Relaxed structures from a DFT study of an O vacancy near the interface of SiO2 on the polar faces of 4H-SiC

They can include metastable forms and reference structures, such as a clean host or a free molecule. Learned potentials proposed many of the starting structures, and made any amorphous part.

A reaction's end (C91H10O62Si120), relaxed in r2SCAN:
283
Lattice="11.0972 0 0 -0.4268 11.089 0 -0.8096 0.6209 25.9901" pbc="T T T"
C 4.055 4.635 0.498
C 4.931 1.634 0.644
C 3.164 7.628 0.62
C 7.955 1.044 0.736
C 0.967 5.303 0.725
C 6.151 6.864 0.696
C 8.267 9.035 0.689
C 10.846 0.117 0.755
C 1.882 2.385 0.758
C 10.008 3.053 0.78
C 7.028 3.893 0.775
C 9.18 6.071 0.808
C 0.178 8.293 0.798
C 5.301 9.819 0.777
C 2.313 10.563 0.754
Si 3.623 2.899 1.23
Si 2.75 5.855 1.166
Si 6.592 2.178 1.348
Si 5.732 5.132 1.29
Si 7.848 7.326 1.343
Si 4.872 8.088 1.328
Si 1.891 8.822 1.339
Si 7.029 10.325 1.27
Si 1.455 0.664 1.376
Si 0.601 3.581 1.381
Si 8.734 4.321 1.386
Si -0.229 6.589 1.431
Si 9.977 9.505 1.369
Si 4.03 11.045 1.359
Si 9.629 1.368 1.492
C 2.749 5.847 3.124
C 6.591 2.156 3.237
C 3.618 2.902 3.162
C 5.725 5.116 3.194
C 7.872 7.325 3.229
C 4.875 8.077 3.215
C 1.902 8.81 3.23
C 7.03 10.316 3.191
C 4.032 11.04 3.241
C 1.465 0.672 3.259
C 9.599 1.393 3.329
C 0.616 3.613 3.262
C 8.733 4.361 3.261
C -0.224 6.576 3.287
C 9.996 9.527 3.254
Si 5.307 3.391 3.845
Si 2.339 4.13 3.821
Si 4.447 6.346 3.824
Si 6.589 8.576 3.837
Si 6.168 0.434 3.863
Si 3.182 1.182 3.858
Si 0.207 1.899 3.922
Si 8.295 2.637 3.891
Si 10.443 4.848 3.891
Si 7.436 5.6 3.853
Si 1.495 7.077 3.851
Si 9.579 7.81 3.886
Si 3.604 9.312 3.866
Si 0.615 10.031 3.88
Si 8.723 10.756 3.899
C 5.313 3.387 5.749
C 2.343 4.131 5.737
C 7.441 5.604 5.748
C 4.454 6.351 5.732
C 1.493 7.081 5.749
C 6.588 8.573 5.74
C 6.168 0.424 5.76
C 3.183 1.178 5.764
C 0.199 1.902 5.799
C 8.295 2.638 5.774
C 10.441 4.855 5.771
C 9.583 7.815 5.771
C 3.607 9.312 5.764
C 0.619 10.036 5.777
C 8.721 10.762 5.783
Si 1.481 0.674 6.411
Si 9.576 1.402 6.395
Si 6.585 2.144 6.388
Si 3.613 2.898 6.394
Si 0.639 3.634 6.385
Si 8.726 4.368 6.378
Si 5.73 5.118 6.368
Si 2.763 5.851 6.385
Si -0.217 6.585 6.373
Si 7.864 7.336 6.369
Si 4.884 8.076 6.379
Si 1.907 8.806 6.396
Si 10.007 9.539 6.405
Si 7.013 10.286 6.405
Si 4.037 11.033 6.401
C -0.212 6.592 8.249
C 7.862 7.346 8.248
C 1.482 0.679 8.304
C 9.575 1.401 8.27
C 6.582 2.136 8.276
C 3.617 2.894 8.298
C 0.645 3.636 8.264
C 8.73 4.366 8.257
C 5.729 5.122 8.254
C 2.762 5.852 8.285
C 4.888 8.078 8.279
C 1.909 8.81 8.289
C 10.008 9.547 8.291
C 7.012 10.292 8.302
C 4.038 11.032 8.303
Si 9.162 6.124 8.833
Si 7.873 0.927 8.94
Si 1.912 2.412 8.936
Si 10.039 3.117 8.861
Si 6.992 3.866 8.856
Si 4.035 4.618 8.928
Si 1.054 5.356 8.914
Si 6.165 6.843 8.901
Si 3.19 7.577 8.926
Si 0.196 8.313 8.905
Si 8.292 9.061 8.922
Si 5.309 9.798 8.947
Si 2.338 10.536 8.937
Si -0.663 11.278 8.921
Si 4.886 1.661 8.963
C 10.052 3.106 10.724
C 6.984 3.856 10.711
C 9.162 6.13 10.681
C 1.912 2.422 10.843
C 4.041 4.621 10.837
C 1.054 5.353 10.82
C 6.168 6.844 10.8
C 3.194 7.58 10.832
C 0.19 8.309 10.791
C 8.288 9.066 10.825
C 2.34 10.541 10.834
C -0.664 11.29 10.813
C 7.878 0.934 10.861
C 4.886 1.661 10.904
C 5.311 9.8 10.863
Si 8.732 4.366 11.119
Si 1.477 0.69 11.428
Si 5.773 5.107 11.407
Si -0.254 6.572 11.395
Si 7.886 7.312 11.4
Si 1.892 8.811 11.425
Si 10.013 9.558 11.407
Si 9.59 1.439 11.476
Si 6.608 2.172 11.5
Si 3.604 2.914 11.521
Si 0.606 3.635 11.466
Si 2.764 5.855 11.463
Si 4.902 8.071 11.488
Si 7.011 10.301 11.502
Si 4.037 11.014 11.544
C 8.741 4.35 12.843
C 1.479 0.694 13.286
C 5.819 5.103 13.289
C -0.277 6.54 13.287
C 7.918 7.281 13.291
C 1.863 8.804 13.289
C 10.018 9.574 13.272
C 6.627 2.203 13.449
C 0.568 3.64 13.419
C 2.782 5.869 13.367
C 4.922 8.066 13.433
C 7.015 10.302 13.418
C 9.587 1.467 13.458
C 3.587 2.935 13.486
C 4.032 10.998 13.504
Si 7.645 5.456 13.817
Si 9.62 7.823 13.844
Si 8.366 2.904 13.92
Si 10.202 4.812 13.861
Si 4.547 6.314 13.933
Si 1.417 7.079 13.904
Si 0.615 10.058 13.897
Si 3.157 1.165 13.998
Si 0.227 1.892 14.011
Si 5.35 3.444 13.989
Si 6.69 8.523 13.994
Si 8.741 10.788 13.962
Si 2.249 4.206 14.053
Si 3.525 9.206 14.062
Si 6.188 0.486 14.187
C 8.738 4.441 15.168
H 1.234 7.111 15.348
O 9.637 7.947 15.477
H 5.052 9.981 15.534
O 0.646 10.234 15.544
O 2.945 1.041 15.63
O 5.514 3.667 15.619
O 4.758 6.194 15.568
O 7.105 8.474 15.622
O 3.102 8.845 15.629
O 8.77 10.516 15.593
O 0.429 1.685 15.674
O 1.995 4.471 15.671
H 5.317 9.325 15.752
Si 8.584 8.991 16.146
Si 1.513 0.556 16.243
H 8.723 4.49 16.253
Si 5.174 4.957 16.538
Si 6.244 0.783 16.824
O 7.509 1.765 17.131
H 10.419 1.766 17.087
Si 2.379 5.106 17.118
Si 3 8.217 17.123
O 2.388 6.718 17.158
O 3.877 4.585 17.428
O 4.941 1.494 17.551
O 6.062 10.441 17.636
O 6.267 5.357 17.652
O 4.514 8.225 17.69
O 8.87 8.96 17.709
O 1.209 11.498 17.841
O 10.024 1.539 17.942
O 2.041 9.078 18.099
Si 8.58 2.132 18.299
O 1.481 4.521 18.327
O 8.668 3.758 18.447
Si 5.592 9.125 18.487
O 8.941 6.466 18.654
Si 8.404 7.98 18.903
O 6.791 8.12 18.901
Si 4.612 2.202 18.985
Si 1.454 10.319 18.955
O 3.05 2.59 19.199
Si 5.905 5.031 19.24
O 5.554 3.458 19.296
Si 8.71 5.05 19.427
Si 1.916 3.645 19.635
O 8.117 1.43 19.69
O 0.043 10.019 19.667
H 4.843 5.883 19.768
O 4.9 9.6 19.854
O 5.014 1.143 20.125
O 7.253 5.218 20.121
O 0.583 2.909 20.194
O 2.514 10.665 20.151
O 9.027 8.544 20.272
O 9.853 4.817 20.538
Si 4.086 10.778 20.576
Si 10.056 9.669 20.812
O 2.443 4.613 20.861
Si 8.631 1.158 21.201
Si -0.496 3.555 21.235
O 9.189 10.957 21.269
O 9.509 2.452 21.651
O 1.056 6.68 21.739
Si 1.648 5.219 22.15
O -0.256 9.009 22.07
O 4.531 10.693 22.132
O 7.324 0.964 22.158
O 0.398 4.194 22.452
Si 0.197 7.622 22.742
Si 5.614 11.526 23.02
O 9.972 6.776 23.191
O 2.521 5.472 23.494
O 5.198 1.545 23.814
O 1.15 7.912 24.027
O 8.822 4.464 24.099
O 4.139 3.699 24.23
O 6.159 10.642 24.246
O 9.752 2.037 24.301
O 5.066 5.998 24.302
O 3.935 8.197 24.264
O 6.676 8.241 24.281
O 2.379 10.124 24.328
O 8.705 10.381 24.327
O -0.006 11.248 24.327
O 2.613 1.596 24.369
Si 9.59 5.875 24.469
Si 3.673 5.17 24.598
Si 4.077 2.2 24.747
Si 5.314 7.516 24.818
Si 2.437 8.567 24.758
Si 7.308 9.676 24.82
Si 1.493 11.328 24.901
Si 9.626 11.634 24.878
Si 8.789 3.124 25.041
O 7.436 2.142 25.324
O -0.093 5.663 25.284
O 8.556 6.772 25.35
H 0.99 3.017 25.653
H 6.249 4.499 25.671
H -0.65 8.866 25.693
H 4.462 10.454 25.673

A reaction's end (C91H10O62Si120), relaxed in r2SCAN:
283
Lattice="11.0972 0 0 -0.4268 11.089 0 -0.8096 0.6209 25.9901" pbc="T T T"
C 4.063 4.623 0.496
C 4.933 1.627 0.638
C 3.177 7.617 0.622
C 7.968 1.03 0.722
C 0.976 5.293 0.717
C 6.163 6.85 0.687
C 8.285 9.01 0.694
C 10.856 0.099 0.75
C 1.892 2.372 0.752
C 10.022 3.04 0.772
C 7.04 3.878 0.764
C 9.186 6.053 0.82
C 0.191 8.276 0.797
C 5.311 9.805 0.776
C 2.322 10.549 0.753
Si 3.631 2.888 1.228
Si 2.76 5.843 1.161
Si 6.602 2.163 1.333
Si 5.745 5.116 1.279
Si 7.859 7.307 1.347
Si 4.886 8.073 1.324
Si 1.903 8.807 1.338
Si 7.043 10.308 1.257
Si 1.465 0.65 1.37
Si 0.613 3.569 1.372
Si 8.745 4.302 1.383
Si -0.218 6.574 1.43
Si 9.992 9.486 1.367
Si 4.041 11.032 1.352
Si 9.641 1.353 1.481
C 2.765 5.83 3.117
C 6.609 2.137 3.222
C 3.634 2.885 3.155
C 5.743 5.097 3.182
C 7.889 7.304 3.228
C 4.894 8.058 3.208
C 1.921 8.791 3.225
C 10.016 9.507 3.249
C 7.05 10.298 3.18
C 4.049 11.023 3.232
C 1.483 0.655 3.25
C 9.617 1.374 3.317
C 0.634 3.596 3.252
C 8.75 4.34 3.255
C -0.206 6.557 3.282
Si 6.188 0.415 3.849
Si 3.201 1.165 3.848
Si 5.326 3.372 3.832
Si 2.357 4.112 3.813
Si 7.453 5.578 3.844
Si 4.465 6.326 3.814
Si 1.514 7.058 3.844
Si 6.608 8.557 3.828
Si 0.227 1.882 3.91
Si 8.314 2.616 3.88
Si 10.461 4.829 3.883
Si 9.598 7.79 3.879
Si 3.624 9.293 3.856
Si 0.636 10.012 3.871
Si 8.743 10.736 3.886
C 6.194 0.401 5.744
C 5.336 3.365 5.734
C 2.367 4.11 5.727
C 7.465 5.577 5.736
C 4.478 6.326 5.72
C 1.519 7.058 5.741
C 6.614 8.549 5.727
C 3.208 1.157 5.752
C 0.226 1.881 5.785
C 8.32 2.614 5.761
C 10.466 4.832 5.762
C 9.609 7.79 5.761
C 3.633 9.288 5.752
C 0.648 10.014 5.765
C 8.749 10.738 5.768
Si 1.508 0.652 6.397
Si 9.605 1.378 6.377
Si 6.609 2.122 6.37
Si 3.638 2.877 6.381
Si 0.665 3.612 6.374
Si 8.751 4.343 6.365
Si 5.754 5.094 6.355
Si 2.788 5.828 6.377
Si -0.191 6.562 6.364
Si 7.889 7.308 6.352
Si 4.91 8.05 6.364
Si 1.935 8.783 6.383
Si 10.038 9.515 6.387
Si 7.04 10.261 6.386
Si 4.062 11.011 6.383
C 9.611 1.374 8.248
C 8.761 4.34 8.242
C 5.758 5.095 8.241
C -0.179 6.565 8.24
C 7.894 7.31 8.226
C 1.514 0.653 8.288
C 6.611 2.112 8.254
C 3.646 2.869 8.283
C 0.677 3.612 8.253
C 2.792 5.825 8.277
C 4.919 8.046 8.26
C 1.943 8.783 8.276
C 10.05 9.518 8.268
C 7.047 10.261 8.277
C 4.067 11.006 8.282
Si 10.072 3.09 8.843
Si 7.025 3.842 8.838
Si 9.197 6.095 8.821
Si 7.907 0.903 8.903
Si 4.916 1.635 8.941
Si 1.944 2.385 8.923
Si 4.067 4.592 8.919
Si 1.087 5.33 8.907
Si 6.197 6.814 8.886
Si 3.223 7.549 8.915
Si 0.235 8.284 8.895
Si 8.338 9.022 8.881
Si 5.339 9.766 8.915
Si 2.369 10.508 8.919
Si -0.629 11.249 8.9
C 10.088 3.078 10.703
C 7.021 3.832 10.692
C 9.204 6.097 10.67
C 7.916 0.905 10.809
C 1.947 2.392 10.83
C 4.076 4.592 10.83
C 1.091 5.325 10.818
C 6.205 6.811 10.787
C 3.232 7.55 10.823
C 0.241 8.276 10.786
C 8.352 9.011 10.761
C 5.347 9.764 10.819
C 2.375 10.509 10.815
C -0.625 11.255 10.792
C 4.919 1.634 10.879
Si 8.771 4.336 11.105
Si 1.514 0.659 11.415
Si 9.625 1.408 11.438
Si 5.809 5.076 11.402
Si -0.216 6.544 11.398
Si 7.927 7.277 11.382
Si 1.941 8.783 11.427
Si 10.06 9.519 11.384
Si 7.081 10.242 11.385
Si 6.647 2.147 11.456
Si 3.638 2.885 11.511
Si 0.64 3.604 11.451
Si 2.803 5.827 11.459
Si 4.94 8.042 11.468
Si 4.073 10.982 11.502
C 8.78 4.321 12.83
C 7.115 10.213 13.227
C 1.524 0.662 13.273
C 5.855 5.062 13.291
C -0.241 6.517 13.303
C 7.95 7.243 13.281
C 1.928 8.785 13.305
C 10.074 9.533 13.252
C 9.624 1.433 13.405
C 6.668 2.161 13.401
C 0.6 3.608 13.4
C 2.822 5.845 13.367
C 4.961 8.036 13.418
C 3.619 2.907 13.482
C 4.089 10.967 13.463
Si 7.68 5.417 13.809
Si 6.314 0.359 13.916
Si 8.404 2.859 13.884
Si 10.239 4.776 13.855
Si 4.591 6.282 13.948
Si 1.462 7.061 13.903
Si 9.64 7.799 13.852
Si 6.717 8.505 13.939
Si 0.661 10.031 13.893
Si 8.785 10.751 13.887
Si 3.203 1.136 13.995
Si 0.256 1.858 13.983
Si 5.385 3.395 13.989
Si 2.271 4.186 14.047
Si 3.603 9.2 14.06
C 8.77 4.386 15.157
H 1.294 7.145 15.348
H 6.25 11.248 15.311
O 9.571 7.949 15.484
O 0.683 10.212 15.541
O 8.778 10.526 15.521
O 2.937 1.041 15.624
O 5.517 3.638 15.623
O 4.793 6.155 15.589
O 7.027 8.576 15.575
O 0.409 1.659 15.65
O 1.956 4.506 15.651
O 3.355 8.947 15.681
H 5.215 1.18 16.036
Si 8.521 9.029 16.114
Si 1.504 0.554 16.238
H 8.755 4.431 16.244
Si 5.135 4.895 16.568
H 10.227 1.847 17.029
Si 2.35 5.152 17.095
O 2.464 6.764 17.11
Si 3.027 8.286 17.146
Si 5.918 1.001 17.277
O 7.223 1.962 17.363
O 3.804 4.524 17.413
O 5.916 10.528 17.555
O 8.784 9.026 17.684
O 1.605 0.445 17.843
O 6.163 5.25 17.758
O 9.825 1.641 17.881
O 4.426 8.318 17.94
O 1.951 9.112 18.034
O 4.783 1.473 18.319
O 1.39 4.664 18.303
Si 8.441 2.26 18.395
O 8.576 3.87 18.633
Si 5.531 9.308 18.561
O 8.804 6.579 18.737
Si 8.327 8.118 18.938
Si 1.431 10.346 18.948
O 6.725 8.306 18.985
O 2.75 2.669 19.389
Si 5.705 5.182 19.354
Si 4.323 2.38 19.555
Si 8.531 5.201 19.56
O 5.198 3.7 19.74
Si 1.677 3.821 19.669
H 4.698 6.183 19.69
O 0.023 10.086 19.684
O 8.052 1.486 19.771
O 5.004 10.039 19.885
O 0.288 3.172 20.178
O 7.062 5.391 20.212
O 2.495 10.622 20.163
O 8.976 8.702 20.284
O 4.572 1.424 20.831
O 9.606 5.027 20.751
Si 10.037 9.783 20.842
Si 3.986 10.897 20.778
O 2.283 4.747 20.879
Si 8.578 1.229 21.277
Si -0.701 3.74 21.339
O 9.228 11.102 21.319
O 9.35 2.586 21.742
O 0.994 6.785 21.789
O -0.307 9.102 22.107
O 7.275 0.921 22.203
Si 1.551 5.318 22.208
O 4.511 10.548 22.28
O 0.284 4.312 22.523
Si 0.134 7.719 22.79
Si 5.583 11.48 23.09
O 9.92 6.857 23.232
O 2.48 5.519 23.522
O 5.183 1.526 23.856
O 8.834 4.463 24.094
O 1.102 7.978 24.07
O 4.085 3.695 24.2
O 9.773 2.023 24.303
O 5.06 5.981 24.293
O 3.923 8.168 24.261
O 6.669 8.237 24.263
O 2.412 10.131 24.338
O 8.712 10.361 24.323
O 6.171 10.65 24.333
O 0 11.214 24.328
O 2.588 1.597 24.372
Si 9.579 5.887 24.473
Si 3.656 5.171 24.593
Si 4.05 2.204 24.747
Si 5.314 7.502 24.807
Si 2.438 8.572 24.767
Si 7.322 9.652 24.833
Si 1.497 11.316 24.903
Si 9.634 11.614 24.875
Si 8.806 3.116 25.033
O 7.453 2.134 25.312
O -0.098 5.673 25.275
O 8.529 6.754 25.362
H 1.003 3.003 25.646
H 6.264 4.488 25.659
H -0.634 8.85 25.692
H 4.467 10.437 25.674

A reaction's end (C91H10O62Si120), relaxed in HSE06:
283
Lattice="11.0972 0 0 -0.4268 11.089 0 -0.8096 0.6209 25.9901" pbc="T T T"
C 4.052 4.634 0.509
C 3.159 7.629 0.634
C 7.957 1.051 0.75
C 4.934 1.633 0.658
C 0.963 5.303 0.737
C 6.146 6.866 0.713
C 8.261 9.042 0.702
C 10.845 0.122 0.777
C 1.882 2.386 0.777
C 10.008 3.055 0.804
C 7.026 3.895 0.793
C 9.179 6.075 0.814
C 0.176 8.296 0.817
C 5.301 9.822 0.791
C 2.312 10.566 0.773
Si 3.625 2.899 1.244
Si 2.746 5.855 1.181
Si 5.728 5.133 1.304
Si 4.868 8.091 1.341
Si 7.028 10.333 1.288
Si 1.454 0.667 1.396
Si 6.592 2.181 1.368
Si 0.601 3.583 1.402
Si 8.732 4.326 1.403
Si -0.232 6.59 1.448
Si 7.846 7.33 1.353
Si 1.889 8.825 1.356
Si 9.973 9.508 1.384
Si 4.03 11.047 1.375
Si 9.628 1.371 1.515
C 2.748 5.849 3.135
C 3.619 2.904 3.173
C 5.723 5.118 3.206
C 7.871 7.328 3.239
C 4.873 8.08 3.226
C 1.902 8.812 3.244
C 7.03 10.32 3.205
C 1.465 0.674 3.275
C 9.598 1.395 3.349
C 6.59 2.159 3.253
C 0.616 3.615 3.279
C 8.732 4.365 3.275
C -0.225 6.579 3.301
C 9.994 9.529 3.268
C 4.032 11.042 3.254
Si 2.34 4.132 3.832
Si 4.445 6.349 3.833
Si 6.588 8.579 3.845
Si 6.167 0.436 3.875
Si 3.182 1.185 3.869
Si 0.208 1.901 3.936
Si 8.295 2.641 3.904
Si 5.306 3.394 3.856
Si 10.442 4.851 3.903
Si 7.434 5.604 3.862
Si 1.495 7.079 3.861
Si 9.577 7.812 3.896
Si 3.603 9.315 3.877
Si 0.614 10.033 3.891
Si 8.721 10.758 3.912
C 2.344 4.133 5.744
C 4.453 6.354 5.738
C 6.588 8.576 5.745
C 6.168 0.426 5.768
C 3.184 1.181 5.772
C 0.2 1.904 5.809
C 8.294 2.641 5.784
C 5.312 3.39 5.756
C 10.441 4.858 5.781
C 7.44 5.607 5.755
C 1.493 7.083 5.757
C 9.582 7.817 5.779
C 3.606 9.315 5.772
C 0.619 10.038 5.786
C 8.72 10.763 5.792
Si 1.482 0.676 6.417
Si 9.576 1.404 6.399
Si 6.584 2.147 6.393
Si 3.614 2.901 6.4
Si 0.64 3.638 6.39
Si 8.725 4.371 6.383
Si 5.729 5.122 6.371
Si 2.763 5.854 6.391
Si -0.217 6.588 6.378
Si 7.863 7.339 6.372
Si 4.884 8.079 6.383
Si 1.907 8.809 6.401
Si 10.007 9.541 6.41
Si 7.012 10.288 6.411
Si 4.036 11.036 6.406
C 7.862 7.349 8.248
C 1.483 0.681 8.307
C 9.575 1.403 8.271
C 6.581 2.137 8.277
C 3.618 2.896 8.3
C 0.647 3.64 8.266
C 8.73 4.37 8.261
C 5.728 5.124 8.255
C 2.762 5.854 8.288
C -0.211 6.595 8.253
C 4.888 8.081 8.28
C 1.91 8.812 8.293
C 10.009 9.549 8.295
C 7.012 10.294 8.304
C 4.038 11.035 8.305
Si 9.162 6.129 8.832
Si 7.873 0.931 8.938
Si 1.913 2.414 8.935
Si 10.041 3.119 8.858
Si 6.991 3.868 8.853
Si 4.036 4.621 8.928
Si 1.055 5.359 8.916
Si 6.165 6.846 8.899
Si 3.191 7.579 8.927
Si 0.199 8.315 8.908
Si 8.293 9.063 8.922
Si 5.309 9.801 8.947
Si 2.34 10.538 8.938
Si -0.662 11.28 8.919
Si 4.886 1.662 8.965
C 10.054 3.108 10.716
C 6.983 3.856 10.705
C 9.162 6.136 10.678
C 1.913 2.425 10.839
C 4.041 4.623 10.832
C 1.055 5.356 10.821
C 6.168 6.846 10.793
C 3.197 7.582 10.831
C 0.195 8.311 10.793
C 8.289 9.068 10.82
C 2.343 10.543 10.833
C -0.664 11.292 10.808
C 7.878 0.938 10.853
C 4.886 1.662 10.902
C 5.311 9.803 10.859
Si 8.733 4.368 11.101
Si 1.477 0.693 11.418
Si 5.774 5.109 11.397
Si -0.254 6.575 11.394
Si 7.884 7.316 11.395
Si 1.899 8.813 11.423
Si 10.015 9.56 11.4
Si 9.59 1.442 11.467
Si 6.61 2.172 11.496
Si 3.605 2.917 11.514
Si 0.605 3.636 11.46
Si 2.766 5.857 11.459
Si 4.905 8.075 11.48
Si 7.013 10.305 11.49
Si 4.039 11.017 11.542
C 8.741 4.351 12.823
C 1.479 0.696 13.273
C 5.822 5.105 13.274
C -0.28 6.544 13.286
C 7.908 7.284 13.286
C 1.878 8.806 13.29
C 10.022 9.574 13.263
C 9.584 1.47 13.438
C 6.628 2.197 13.444
C 0.566 3.64 13.408
C 2.786 5.871 13.363
C 4.926 8.071 13.42
C 7.016 10.307 13.396
C 3.59 2.939 13.471
C 4.034 10.999 13.509
Si 10.2 4.811 13.844
Si 7.646 5.455 13.798
Si 9.607 7.826 13.835
Si 8.365 2.906 13.9
Si 4.555 6.316 13.927
Si 1.42 7.082 13.894
Si 0.623 10.06 13.878
Si 8.741 10.79 13.942
Si 3.152 1.173 13.988
Si 0.221 1.89 13.995
Si 5.355 3.446 13.973
Si 2.25 4.204 14.037
Si 6.678 8.537 13.982
Si 3.546 9.211 14.049
Si 6.189 0.473 14.184
C 8.738 4.439 15.139
H 1.244 7.141 15.338
O 9.576 7.947 15.463
O 0.679 10.223 15.52
O 2.913 1.091 15.616
O 5.532 3.674 15.596
O 4.784 6.189 15.554
O 7.036 8.549 15.608
O 3.273 8.87 15.645
O 8.769 10.522 15.569
O 0.399 1.662 15.656
O 1.994 4.449 15.654
Si 8.537 9.008 16.124
Si 1.497 0.553 16.225
H 8.725 4.485 16.222
Si 5.186 4.952 16.525
Si 6.283 0.766 16.797
H 3.544 10.525 16.908
O 7.609 1.673 17.077
H 10.457 1.793 17.095
Si 2.391 5.092 17.09
O 2.406 6.699 17.077
Si 3.008 8.197 17.119
O 3.886 4.575 17.402
O 6.041 10.39 17.54
O 5.089 1.627 17.555
H 3.601 10.835 17.571
O 6.264 5.338 17.653
O 8.855 8.961 17.681
O 4.47 8.179 17.79
O 1.179 11.452 17.818
O 10.086 1.609 17.968
O 1.939 8.983 18.051
Si 8.607 2.123 18.28
O 1.499 4.538 18.315
O 8.615 3.751 18.42
Si 5.602 9.108 18.458
O 8.96 6.455 18.623
Si 8.413 7.965 18.87
O 6.802 8.098 18.857
Si 1.442 10.26 18.916
Si 4.642 2.256 18.989
O 3.064 2.601 19.153
Si 5.906 5.079 19.253
O 5.52 3.524 19.399
Si 8.708 5.043 19.397
Si 1.936 3.651 19.615
O 8.136 1.42 19.668
O 0.055 10.005 19.685
H 4.865 5.97 19.756
O 5.007 9.65 19.845
O 4.99 1.157 20.102
O 7.269 5.26 20.11
O 2.558 10.591 20.066
O 0.612 2.905 20.172
O 9.033 8.525 20.239
O 9.853 4.775 20.496
Si 4.109 10.777 20.541
O 2.456 4.612 20.848
Si 10.051 9.643 20.805
Si 8.637 1.141 21.181
Si -0.48 3.532 21.205
O 9.171 10.923 21.255
O 9.543 2.416 21.63
O 1.064 6.665 21.75
O 7.322 0.967 22.133
Si 1.657 5.202 22.14
O -0.276 8.976 22.067
O 4.524 10.713 22.106
O 0.404 4.178 22.421
Si 0.201 7.604 22.75
Si 5.614 11.53 23
O 9.985 6.755 23.213
O 2.524 5.435 23.492
O 5.202 1.538 23.815
O 1.158 7.908 24.027
O 8.818 4.462 24.133
O 6.166 10.639 24.218
O 9.736 2.037 24.322
O 4.162 3.697 24.254
O 5.054 6.006 24.316
O 3.931 8.206 24.285
O 6.671 8.243 24.311
O 2.363 10.124 24.347
O 2.623 1.595 24.389
O 8.707 10.384 24.357
O -0.007 11.268 24.351
Si 9.591 5.869 24.495
Si 3.673 5.162 24.606
Si 4.089 2.196 24.758
Si 5.305 7.521 24.837
Si 2.431 8.57 24.772
Si 7.302 9.684 24.831
Si 1.492 11.335 24.921
Si 9.622 11.64 24.901
Si 8.785 3.122 25.07
O -0.099 5.663 25.317
O 7.435 2.144 25.363
O 8.563 6.77 25.373
H 0.989 3.015 25.674
H 6.245 4.501 25.689
H -0.652 8.871 25.713
H 4.466 10.458 25.687
